Relaxed structures: P63/mmc Ti2InN(0001) on P63/mmc Hf(0001)

1 cell of Ti2InN(0001) on 1 of Hf(0001), with [1-210] along [11-20]; the film is strained by +3.8% and +3.8% in the plane and −2.2% along its normal. The learned potential PET-MAD placed the film on the substrate, for up to three pairs of terminations. DFT then relaxed up to 6 Å on each side of the interface, with the rest of the substrate held and the rest of the film rigid, and the same atoms of each slab alone.

The interface (5 Hf, 2 In, 2 N and 4 Ti atoms), relaxed in r2SCAN+rVV10:
13
Lattice="3.1827 0 0 -1.5914 2.7563 0 0 0 38.4" pbc="T T F"
Hf 1.588 0.919 7.267
Hf -0.001 1.836 9.688
Hf 1.591 0.919 12.251
Hf -0.008 1.841 14.764
Hf 1.585 0.92 17.244
Ti 0.025 1.825 19.775
N -1.568 2.744 20.894
Ti 1.615 0.906 21.93
In 0.02 1.828 24.28
Ti 1.614 0.905 26.61
N -1.571 2.741 27.655
Ti 0.023 1.823 28.7
In 1.621 0.897 31.115

The strained slab of P63/mmc Ti2InN(0001) alone (2 In, 2 N and 4 Ti atoms), relaxed in r2SCAN+rVV10:
8
Lattice="3.1827 0 0 -1.5914 2.7563 0 0 0 25.6" pbc="T T F"
Ti 0.013 1.828 7.133
N -1.577 2.747 8.169
Ti 1.607 0.909 9.232
In 0.012 1.831 11.586
Ti 1.606 0.908 13.916
N -1.578 2.744 14.961
Ti 0.015 1.826 16.006
In 1.614 0.901 18.421

The interface (5 Hf, 2 In, 2 N and 4 Ti atoms), relaxed in r2SCAN+rVV10:
13
Lattice="3.1827 0 0 -1.5914 2.7563 0 0 0 38.4" pbc="T T F"
Hf 1.588 0.919 7.38
Hf -0.001 1.836 9.801
Hf 1.591 0.919 12.364
Hf -0.006 1.841 14.887
Hf 1.591 0.92 17.319
In 0.002 0 19.856
Ti 1.583 0.926 22.207
N -0.009 1.845 23.248
Ti 3.176 0.006 24.305
In 1.575 0.931 26.654
Ti 3.169 0.009 28.994
N -0.015 1.849 30.026
Ti 1.579 0.925 31.061

The strained slab of P63/mmc Ti2InN(0001) alone (2 In, 2 N and 4 Ti atoms), relaxed in r2SCAN+rVV10:
8
Lattice="3.1827 0 0 -1.5914 2.7563 0 0 0 25.6" pbc="T T F"
In 0.001 0.009 7.187
Ti 1.584 0.93 9.578
N -0.007 1.849 10.626
Ti -0.003 0.009 11.662
In 1.584 0.93 14.015
Ti -0.005 0.009 16.355
N -0.007 1.848 17.387
Ti 1.587 0.924 18.422
